Relaxed surfaces of MnRh2O4 (Fd-3m)

Miller indices refer to the conventional cell with roughly a = 8.6 Å. A slab's termination, or an adsorbate's site, needn't be the most stable one. Unless it was free, the lattice is the bulk crystal's, which may come from another functional.

A (111) slab with O added as an adsorbate (8 Mn, 33 O and 16 Rh atoms, net moment 2.2 μB), relaxed in RPBE with the first 39 atoms held:
57
Lattice="6.1821 0 0 0 10.7078 0 0 0 24.4354" pbc="T T F"
Rh 4.637 2.703 5.78
Mn 1.546 4.47 7.136
O 4.637 1.052 7.232
Mn 4.637 9.834 7.209
O 3.215 3.52 7.258
O 6.059 3.52 7.258
O 1.546 0.886 7.435
O 1.546 6.331 7.413
O 0.053 8.871 7.422
O 3.038 8.871 7.422
O 4.637 6.256 7.458
Rh 0.013 1.786 8.427
Rh 3.078 1.786 8.427
Rh 4.637 4.483 8.442
Rh 1.546 9.818 8.443
Rh 3.092 7.135 8.45
Rh 6.181 7.135 8.45
O 4.637 2.681 9.52
O 0.129 0.098 9.644
O 2.962 0.098 9.644
O 1.546 2.513 9.645
O 1.546 8.033 9.569
O 3.232 5.418 9.67
O 6.041 5.418 9.67
O 4.637 7.876 9.668
Mn 4.637 9.817 10.346
Mn 1.546 4.459 10.383
Rh 1.546 0.892 10.961
Rh 4.637 6.247 10.976
Mn 4.637 2.68 11.554
Mn 1.546 8.03 11.591
O 0.141 1.721 12.268
O 2.95 1.721 12.268
O 4.637 4.626 12.293
O 3.22 7.041 12.294
O 6.053 7.041 12.294
O 1.546 9.971 12.269
O 1.546 4.458 12.417
O 4.637 9.813 12.368
Rh 0.009 0.017 13.48
Rh 3.082 0.017 13.48
Rh 1.546 2.634 13.479
Rh 3.12 5.336 13.503
Rh 6.153 5.336 13.503
Rh 4.637 8.03 13.494
O 1.546 0.885 14.472
O 4.637 0.968 14.46
O 4.637 6.244 14.495
O 3.134 8.975 14.513
O 6.139 8.975 14.513
O 3.115 3.535 14.614
O 6.159 3.535 14.614
O 1.546 6.042 14.716
Mn 1.546 7.985 14.748
Mn 4.637 2.603 15.208
Rh 1.546 4.342 16.083
O 4.637 2.554 16.807

A (111) slab with CO added as an adsorbate (1 C, 8 Mn, 33 O and 16 Rh atoms, net moment 0.7 μB), relaxed in RPBE with the first 39 atoms held:
58
Lattice="6.1821 0 0 0 10.7078 0 0 0 24.4354" pbc="T T F"
Rh 4.637 2.703 5.78
Mn 1.546 4.47 7.136
O 4.637 1.052 7.232
Mn 4.637 9.834 7.209
O 3.215 3.52 7.258
O 6.059 3.52 7.258
O 1.546 0.886 7.435
O 1.546 6.331 7.413
O 0.053 8.871 7.422
O 3.038 8.871 7.422
O 4.637 6.256 7.458
Rh 0.013 1.786 8.427
Rh 3.078 1.786 8.427
Rh 4.637 4.483 8.442
Rh 1.546 9.818 8.443
Rh 3.092 7.135 8.45
Rh 6.181 7.135 8.45
O 4.637 2.681 9.52
O 0.129 0.098 9.644
O 2.962 0.098 9.644
O 1.546 2.513 9.645
O 1.546 8.033 9.569
O 3.232 5.418 9.67
O 6.041 5.418 9.67
O 4.637 7.876 9.668
Mn 4.637 9.817 10.346
Mn 1.546 4.459 10.383
Rh 1.546 0.892 10.961
Rh 4.637 6.247 10.976
Mn 4.637 2.68 11.554
Mn 1.546 8.03 11.591
O 0.141 1.721 12.268
O 2.95 1.721 12.268
O 4.637 4.626 12.293
O 3.22 7.041 12.294
O 6.053 7.041 12.294
O 1.546 9.971 12.269
O 1.546 4.458 12.417
O 4.637 9.813 12.368
Rh 0 0 13.486
Rh 3.094 0.004 13.487
Rh 1.538 2.661 13.498
Rh 6.173 5.35 13.518
Rh 3.097 5.359 13.511
Rh 4.638 8.029 13.492
O 4.642 0.811 14.513
O 1.544 0.884 14.47
O 4.634 6.255 14.489
O 3.147 8.973 14.509
O 6.129 8.971 14.508
O 0.123 3.621 14.668
O 2.95 3.638 14.695
O 1.544 6.088 14.688
Mn 1.548 8.021 14.797
Mn 4.628 2.666 14.884
Rh 1.632 4.378 16.236
C 0.612 4.953 17.66
O 6.135 5.321 18.547

A (111) slab (8 Mn, 32 O and 16 Rh atoms), relaxed in RPBE with the first 39 atoms held:
56
Lattice="6.1821 0 0 0 10.7078 0 0 0 24.4354" pbc="T T F"
Rh 4.637 2.703 5.78
Mn 1.546 4.47 7.136
O 4.637 1.052 7.232
Mn 4.637 9.834 7.209
O 3.215 3.52 7.258
O 6.059 3.52 7.258
O 1.546 0.886 7.435
O 1.546 6.331 7.413
O 0.053 8.871 7.422
O 3.038 8.871 7.422
O 4.637 6.256 7.458
Rh 0.013 1.786 8.427
Rh 3.078 1.786 8.427
Rh 4.637 4.483 8.442
Rh 1.546 9.818 8.443
Rh 3.092 7.135 8.45
Rh 6.181 7.135 8.45
O 4.637 2.681 9.52
O 0.129 0.098 9.644
O 2.962 0.098 9.644
O 1.546 2.513 9.645
O 1.546 8.033 9.569
O 3.232 5.418 9.67
O 6.041 5.418 9.67
O 4.637 7.876 9.668
Mn 4.637 9.817 10.346
Mn 1.546 4.459 10.383
Rh 1.546 0.892 10.961
Rh 4.637 6.247 10.976
Mn 4.637 2.68 11.554
Mn 1.546 8.03 11.591
O 0.141 1.721 12.268
O 2.95 1.721 12.268
O 4.637 4.626 12.293
O 3.22 7.041 12.294
O 6.053 7.041 12.294
O 1.546 9.971 12.269
O 1.546 4.458 12.417
O 4.637 9.813 12.368
Rh 0.001 0.003 13.487
Rh 3.09 0.003 13.487
Rh 1.546 2.656 13.496
Rh 3.104 5.353 13.511
Rh 6.17 5.353 13.511
Rh 4.637 8.029 13.494
O 4.636 0.807 14.524
O 1.546 0.882 14.479
O 4.637 6.253 14.502
O 3.145 8.975 14.515
O 6.129 8.974 14.515
O 0.123 3.621 14.681
O 2.97 3.618 14.679
O 1.544 6.086 14.707
Mn 1.546 8.011 14.728
Mn 4.639 2.667 14.803
Rh 1.55 4.432 16.158
